Relaxed structures: P-3m1 Sb2Te(0001) on I41md NbAs(103)

8 cells of Sb2Te(0001) on 5 of NbAs(103), with [5-1-40] along [3-5-1]; the film is strained by +4.6% and +0.0% in the plane and −3.4% along its normal. The learned potential PET-MAD placed the film on the substrate, for up to three pairs of terminations. DFT then relaxed up to 6 Å on each side of the interface, with the rest of the substrate held and the rest of the film rigid, and the same atoms of each slab alone.

The interface (50 As, 50 Nb, 48 Sb and 24 Te atoms), relaxed in r2SCAN+rVV10:
172
Lattice="-8.6339 -7.8209 0 8.6339 -7.8209 0 0 0 40.96" pbc="T T F"
As -0.001 -12.98 6.521
As -5.181 -5.159 6.521
As -1.727 -5.159 6.521
As 1.726 -5.159 6.521
As 5.18 -5.159 6.521
Nb -1.727 -11.079 6.829
Nb 1.727 -11.079 6.829
Nb -3.454 -3.259 6.829
Nb 0 -3.259 6.829
Nb 3.454 -3.259 6.829
Nb -0.001 -15.397 7.116
Nb -5.181 -7.576 7.116
Nb -1.728 -7.576 7.116
Nb 1.726 -7.576 7.116
Nb 5.179 -7.576 7.116
As -6.906 -9.36 7.548
As -3.453 -9.36 7.548
As 0.001 -9.36 7.548
As 3.454 -9.36 7.548
As 6.908 -9.36 7.548
Nb -1.727 -13.206 8.695
Nb 1.727 -13.206 8.695
Nb -3.453 -5.385 8.695
Nb 0 -5.385 8.695
Nb 3.454 -5.385 8.695
Nb -5.181 -9.936 9.495
Nb -1.727 -9.936 9.495
Nb 1.726 -9.936 9.495
Nb 5.18 -9.936 9.495
Nb -0.001 -2.115 9.495
As -0.002 -15.084 9.571
As -5.183 -7.263 9.571
As -1.729 -7.263 9.571
As 1.725 -7.263 9.571
As 5.178 -7.263 9.571
As -3.454 -11.825 10.158
As 0 -11.825 10.158
As 3.453 -11.825 10.158
As -1.727 -4.004 10.158
As 1.726 -4.004 10.158
Nb -6.907 -7.737 11.456
Nb -3.454 -7.737 11.456
Nb 0 -7.737 11.456
Nb 3.454 -7.737 11.456
Nb 6.907 -7.737 11.456
Nb -1.727 -12.219 12.103
Nb 1.727 -12.219 12.103
As -5.18 -9.601 12.113
As -1.727 -9.601 12.113
As 1.727 -9.601 12.113
As 5.18 -9.601 12.113
Nb -3.454 -4.398 12.103
Nb 0 -4.398 12.103
Nb 3.453 -4.398 12.103
As 0 -1.78 12.113
As 0 -14.083 12.759
As -5.18 -6.262 12.759
As -1.727 -6.262 12.759
As 1.727 -6.262 12.759
As 5.18 -6.262 12.759
Nb -3.454 -10.03 14.027
Nb 0.015 -10.03 14.037
Nb 3.467 -10.029 14.05
Nb -1.739 -2.208 14.05
Nb 1.71 -2.208 14.038
As -1.718 -11.895 14.68
As 1.746 -11.898 14.703
Nb -6.919 -6.683 14.707
Nb -3.454 -6.683 14.709
Nb 0.011 -6.683 14.707
Nb 3.467 -6.675 14.722
Nb 6.894 -6.674 14.723
As -3.453 -4.082 14.721
As -0.019 -4.077 14.705
As 3.443 -4.074 14.681
As -5.188 -8.539 15.307
As -1.72 -8.539 15.307
As 1.758 -8.539 15.321
As -0.032 -0.718 15.324
As 5.182 -8.561 15.366
Nb -3.455 -12.341 16.58
Nb 0.011 -12.347 16.613
Nb 1.717 -4.528 16.617
Nb 3.454 -12.378 16.673
Nb -1.727 -4.558 16.675
Nb -6.953 -8.957 17.188
Nb 0.045 -8.957 17.186
Nb -3.454 -8.946 17.201
Nb 3.458 -8.977 17.279
Nb 6.904 -8.975 17.287
As -6.94 -6.377 17.309
As -3.455 -6.39 17.314
As 0.033 -6.378 17.31
As 3.457 -6.344 17.349
As 6.904 -6.342 17.352
As -5.18 -10.703 17.74
As -1.728 -10.703 17.738
As 1.71 -10.792 17.848
As 5.179 -10.826 17.899
As 0.017 -2.975 17.854
Sb 5.161 -8.249 19.627
Sb 3.154 -12.475 19.798
Sb -1.454 -4.662 19.796
Sb -1.157 -12.352 19.899
Sb -7.705 -8.481 19.896
Sb 0.761 -8.495 19.909
Sb 2.832 -4.533 19.892
Sb -3.471 -8.656 20.063
Sb 3.094 -9.818 21.149
Sb -1.4 -1.995 21.13
Sb 5.152 -5.764 21.194
Sb 1.035 -13.776 21.33
Sb 0.657 -5.965 21.335
Sb -3.468 -6.087 21.368
Sb -5.685 -9.902 21.541
Sb -1.265 -9.902 21.549
Sb 3.006 -7.305 23.537
Sb 7.317 -7.305 23.537
Sb -3.474 -11.18 23.576
Sb 0.867 -11.186 23.575
Sb -5.637 -7.289 23.555
Sb -1.309 -7.288 23.556
Sb -3.472 -3.381 23.569
Sb 0.823 -3.367 23.575
Sb -1.314 -12.539 25.055
Sb 3.003 -12.539 25.055
Sb -3.473 -8.629 25.055
Sb 0.844 -8.629 25.055
Sb 5.161 -8.629 25.055
Sb -1.314 -4.718 25.055
Sb 3.003 -4.718 25.055
Sb 0.844 -0.808 25.055
Te 0.843 -13.807 27.484
Te -5.632 -9.897 27.484
Te -1.315 -9.897 27.484
Te 3.002 -9.897 27.484
Te -3.474 -5.986 27.484
Te 0.843 -5.986 27.484
Te 5.16 -5.986 27.484
Te -1.315 -2.076 27.484
Sb -3.473 -11.209 29.125
Sb 0.844 -11.209 29.125
Sb -5.631 -7.299 29.125
Sb -1.315 -7.299 29.125
Sb 3.002 -7.299 29.125
Sb 7.319 -7.299 29.125
Sb -3.473 -3.388 29.125
Sb 0.844 -3.388 29.125
Te -1.314 -12.584 30.991
Te 3.003 -12.584 30.991
Te -3.472 -8.673 30.991
Te 0.845 -8.673 30.991
Te 5.161 -8.673 30.991
Te -1.314 -4.763 30.991
Te 3.003 -4.763 30.991
Te 0.845 -0.852 30.991
Sb 0.849 -13.946 32.908
Sb -5.626 -10.035 32.908
Sb -1.309 -10.035 32.908
Sb 3.008 -10.035 32.908
Sb -3.467 -6.125 32.908
Sb 0.849 -6.125 32.908
Sb 5.166 -6.125 32.908
Sb -1.309 -2.214 32.908
Te -3.471 -11.36 34.538
Te 0.846 -11.36 34.538
Te -5.629 -7.449 34.538
Te -1.312 -7.449 34.538
Te 3.005 -7.449 34.538
Te 7.322 -7.449 34.538
Te -3.471 -3.539 34.538
Te 0.846 -3.539 34.538

The strained slab of P-3m1 Sb2Te(0001) alone (48 Sb and 24 Te atoms), relaxed in r2SCAN+rVV10:
72
Lattice="-8.6339 -7.8209 0 8.6339 -7.8209 0 0 0 28" pbc="T T F"
Sb -1.317 -12.443 6.601
Sb 3.002 -12.444 6.598
Sb -7.792 -8.533 6.599
Sb -3.476 -8.533 6.597
Sb 0.843 -8.533 6.6
Sb 5.159 -8.533 6.595
Sb -1.317 -4.621 6.599
Sb 3 -4.623 6.598
Sb 0.843 -13.765 8.088
Sb -5.633 -9.856 8.087
Sb -1.317 -9.854 8.087
Sb 3.002 -9.856 8.088
Sb -3.474 -5.945 8.088
Sb 0.841 -5.944 8.088
Sb 5.158 -5.946 8.087
Sb -1.318 -2.033 8.088
Sb -3.477 -11.229 10.386
Sb 0.84 -11.228 10.386
Sb -5.636 -7.318 10.387
Sb -1.319 -7.318 10.387
Sb 2.998 -7.318 10.386
Sb 7.315 -7.318 10.386
Sb -3.477 -3.408 10.387
Sb 0.839 -3.408 10.387
Sb -1.319 -12.553 11.863
Sb 2.998 -12.553 11.863
Sb -3.477 -8.642 11.863
Sb 0.839 -8.642 11.863
Sb 5.156 -8.642 11.863
Sb -1.319 -4.732 11.863
Sb 2.998 -4.732 11.863
Sb 0.84 -0.821 11.863
Te 0.838 -13.821 14.292
Te -5.637 -9.91 14.292
Te -1.32 -9.91 14.292
Te 2.997 -9.91 14.292
Te -3.478 -6 14.292
Te 0.838 -6 14.292
Te 5.155 -6 14.292
Te -1.32 -2.089 14.292
Sb -3.478 -11.223 15.933
Sb 0.839 -11.223 15.933
Sb -5.636 -7.312 15.933
Sb -1.319 -7.312 15.933
Sb 2.998 -7.312 15.933
Sb 7.315 -7.312 15.933
Sb -3.478 -3.402 15.933
Sb 0.839 -3.402 15.933
Te -1.319 -12.597 17.799
Te 2.998 -12.597 17.799
Te -3.477 -8.687 17.799
Te 0.84 -8.687 17.799
Te 5.156 -8.687 17.799
Te -1.319 -4.776 17.799
Te 2.998 -4.776 17.799
Te 0.84 -0.866 17.799
Sb 0.845 -13.959 19.716
Sb -5.631 -10.049 19.716
Sb -1.314 -10.049 19.716
Sb 3.003 -10.049 19.716
Sb -3.472 -6.138 19.716
Sb 0.845 -6.138 19.716
Sb 5.161 -6.138 19.716
Sb -1.314 -2.228 19.716
Te -3.476 -11.373 21.345
Te 0.841 -11.373 21.345
Te -5.634 -7.463 21.345
Te -1.317 -7.463 21.345
Te 3 -7.463 21.345
Te 7.317 -7.463 21.345
Te -3.475 -3.552 21.345
Te 0.841 -3.552 21.345

The interface (50 As, 50 Nb, 48 Sb and 24 Te atoms), relaxed in r2SCAN+rVV10:
172
Lattice="-8.6339 -7.8209 0 8.6339 -7.8209 0 0 0 43.2" pbc="T T F"
As -0.001 -12.98 7.476
As -5.181 -5.159 7.476
As -1.727 -5.159 7.476
As 1.726 -5.159 7.476
As 5.18 -5.159 7.476
Nb -1.727 -11.079 7.784
Nb 1.727 -11.079 7.784
Nb -3.454 -3.259 7.784
Nb 0 -3.259 7.784
Nb 3.454 -3.259 7.784
Nb -0.001 -15.397 8.071
Nb -5.181 -7.576 8.071
Nb -1.728 -7.576 8.071
Nb 1.726 -7.576 8.071
Nb 5.179 -7.576 8.071
As -6.906 -9.36 8.503
As -3.453 -9.36 8.503
As 0.001 -9.36 8.503
As 3.454 -9.36 8.503
As 6.908 -9.36 8.503
Nb -1.727 -13.206 9.65
Nb 1.727 -13.206 9.65
Nb -3.453 -5.385 9.65
Nb 0 -5.385 9.65
Nb 3.454 -5.385 9.65
Nb -5.181 -9.936 10.449
Nb -1.727 -9.936 10.449
Nb 1.726 -9.936 10.449
Nb 5.18 -9.936 10.449
Nb -0.001 -2.115 10.449
As -0.002 -15.084 10.526
As -5.183 -7.263 10.526
As -1.729 -7.263 10.526
As 1.725 -7.263 10.526
As 5.178 -7.263 10.526
As -3.454 -11.825 11.113
As 0 -11.825 11.113
As 3.453 -11.825 11.113
As -1.727 -4.004 11.113
As 1.726 -4.004 11.113
Nb -6.907 -7.737 12.411
Nb -3.454 -7.737 12.411
Nb 0 -7.737 12.411
Nb 3.454 -7.737 12.411
Nb 6.907 -7.737 12.411
Nb -1.727 -12.219 13.058
Nb 1.727 -12.219 13.058
As -5.18 -9.601 13.067
As -1.727 -9.601 13.067
As 1.727 -9.601 13.067
As 5.18 -9.601 13.067
Nb -3.454 -4.398 13.058
Nb 0 -4.398 13.058
Nb 3.453 -4.398 13.058
As 0 -1.78 13.067
As 0 -14.083 13.714
As -5.18 -6.262 13.714
As -1.727 -6.262 13.714
As 1.727 -6.262 13.714
As 5.18 -6.262 13.714
Nb -3.463 -10.031 14.999
Nb 0 -10.03 14.995
Nb 3.463 -10.031 14.999
Nb -1.72 -2.211 15.005
Nb 1.72 -2.211 15.005
As -1.736 -11.899 15.647
As 1.736 -11.899 15.647
Nb -6.913 -6.682 15.665
Nb -3.46 -6.694 15.659
Nb 0 -6.696 15.662
Nb 3.46 -6.693 15.659
Nb 6.913 -6.682 15.665
As -3.437 -4.084 15.653
As 0 -4.089 15.662
As 3.437 -4.084 15.653
As -1.734 -8.555 16.291
As 1.734 -8.555 16.292
As -5.199 -8.55 16.294
As 5.199 -8.55 16.294
As 0 -0.738 16.299
Nb -3.483 -12.342 17.571
Nb 0 -12.341 17.559
Nb 3.483 -12.342 17.571
Nb -1.72 -4.566 17.598
Nb 1.72 -4.566 17.598
Nb -6.94 -8.974 18.227
Nb -3.495 -8.973 18.195
Nb 0 -8.977 18.202
Nb 3.495 -8.973 18.195
Nb 6.94 -8.974 18.227
As -6.901 -6.358 18.279
As -3.482 -6.386 18.261
As 0 -6.4 18.264
As 3.482 -6.386 18.261
As 6.901 -6.358 18.279
As -1.736 -10.738 18.742
As 1.736 -10.738 18.742
As -5.204 -10.792 18.815
As 5.204 -10.792 18.816
As 0 -3.027 18.826
Te 0 -0.663 20.694
Te -4.252 -8.592 21.008
Te 4.252 -8.592 21.008
Te -2.063 -4.829 21.028
Te 2.062 -4.829 21.027
Te -2.295 -12.517 21.11
Te 2.293 -12.516 21.109
Te -0.001 -8.683 21.113
Sb -0.001 -13.892 22.597
Sb -4.221 -6.106 22.685
Sb 0 -6.121 22.684
Sb 4.22 -6.106 22.686
Sb -2.135 -2.245 22.689
Sb 2.133 -2.245 22.687
Sb -2.189 -10.015 22.777
Sb 2.187 -10.015 22.776
Te -4.428 -11.27 24.534
Te 4.427 -11.27 24.534
Te -6.493 -7.454 24.532
Te 6.492 -7.454 24.532
Te 0 -3.469 24.514
Te 0 -11.347 24.626
Te -2.154 -7.466 24.692
Te 2.153 -7.466 24.692
Sb -2.159 -12.71 26.513
Sb 2.157 -12.71 26.513
Sb -4.318 -8.8 26.513
Sb -0.001 -8.8 26.513
Sb 4.316 -8.8 26.513
Sb -2.159 -4.89 26.513
Sb 2.158 -4.89 26.513
Sb -0.001 -0.979 26.513
Te 0 -14.021 28.154
Te -2.159 -10.111 28.154
Te 2.158 -10.111 28.154
Te -4.317 -6.201 28.154
Te 0 -6.201 28.154
Te 4.317 -6.201 28.154
Te -2.159 -2.29 28.154
Te 2.158 -2.29 28.154
Sb -4.318 -11.378 30.583
Sb -0.001 -11.378 30.583
Sb 4.316 -11.378 30.583
Sb -6.477 -7.468 30.583
Sb -2.16 -7.468 30.583
Sb 2.157 -7.468 30.583
Sb 6.474 -7.468 30.583
Sb -0.001 -3.557 30.583
Sb -2.16 -12.708 32.043
Sb 2.157 -12.708 32.043
Sb -4.318 -8.798 32.043
Sb -0.001 -8.798 32.043
Sb 4.316 -8.798 32.043
Sb -2.16 -4.887 32.043
Sb 2.157 -4.887 32.043
Sb -0.001 -0.977 32.043
Sb 0.004 -14.067 34.314
Sb -2.154 -10.157 34.314
Sb 2.162 -10.157 34.314
Sb -4.313 -6.246 34.314
Sb 0.004 -6.246 34.314
Sb 4.321 -6.246 34.314
Sb -2.155 -2.336 34.314
Sb 2.162 -2.336 34.314
Sb -4.312 -11.484 35.786
Sb 0.004 -11.484 35.786
Sb 4.321 -11.484 35.786
Sb -6.471 -7.574 35.786
Sb -2.154 -7.574 35.786
Sb 2.163 -7.574 35.786
Sb 6.48 -7.574 35.786
Sb 0.004 -3.663 35.786

The strained slab of P-3m1 Sb2Te(0001) alone (48 Sb and 24 Te atoms), relaxed in r2SCAN+rVV10:
72
Lattice="-8.6339 -7.8209 0 8.6339 -7.8209 0 0 0 28" pbc="T T F"
Te -2.157 -12.643 6.622
Te 2.159 -12.644 6.625
Te -4.315 -8.733 6.625
Te 0.002 -8.733 6.625
Te 4.319 -8.734 6.625
Te -2.156 -4.822 6.625
Te 2.161 -4.823 6.623
Te 0.001 -0.913 6.626
Sb 0 -13.925 8.249
Sb -2.156 -10.016 8.249
Sb 2.16 -10.016 8.249
Sb -4.316 -6.105 8.249
Sb 0.003 -6.104 8.249
Sb 4.319 -6.104 8.249
Sb -2.157 -2.196 8.249
Sb 2.161 -2.196 8.249
Te -4.316 -11.41 10.174
Te 0 -11.41 10.173
Te 4.317 -11.411 10.174
Te -6.475 -7.5 10.173
Te -2.158 -7.5 10.173
Te 2.159 -7.5 10.173
Te 6.476 -7.5 10.174
Te 0.001 -3.59 10.174
Sb -2.159 -12.774 12.074
Sb 2.158 -12.774 12.074
Sb -4.318 -8.863 12.074
Sb -0.001 -8.863 12.074
Sb 4.316 -8.863 12.074
Sb -2.159 -4.953 12.074
Sb 2.158 -4.953 12.074
Sb -0.001 -1.042 12.074
Te 0 -14.085 13.714
Te -2.159 -10.174 13.714
Te 2.158 -10.174 13.714
Te -4.317 -6.264 13.714
Te 0 -6.264 13.714
Te 4.317 -6.264 13.714
Te -2.159 -2.353 13.714
Te 2.158 -2.353 13.714
Sb -4.318 -11.441 16.143
Sb -0.001 -11.441 16.143
Sb 4.316 -11.441 16.143
Sb -6.477 -7.531 16.143
Sb -2.16 -7.531 16.143
Sb 2.157 -7.531 16.143
Sb 6.474 -7.531 16.143
Sb -0.001 -3.621 16.143
Sb -2.16 -12.771 17.604
Sb 2.157 -12.771 17.604
Sb -4.318 -8.861 17.604
Sb -0.001 -8.861 17.604
Sb 4.316 -8.861 17.604
Sb -2.16 -4.95 17.604
Sb 2.157 -4.95 17.604
Sb -0.001 -1.04 17.604
Sb 0.004 -14.13 19.875
Sb -2.155 -10.22 19.875
Sb 2.162 -10.22 19.875
Sb -4.313 -6.309 19.875
Sb 0.004 -6.309 19.875
Sb 4.321 -6.309 19.875
Sb -2.155 -2.399 19.875
Sb 2.162 -2.399 19.875
Sb -4.312 -11.547 21.346
Sb 0.004 -11.547 21.346
Sb 4.321 -11.547 21.346
Sb -6.471 -7.637 21.346
Sb -2.154 -7.637 21.346
Sb 2.163 -7.637 21.346
Sb 6.48 -7.637 21.346
Sb 0.004 -3.727 21.346
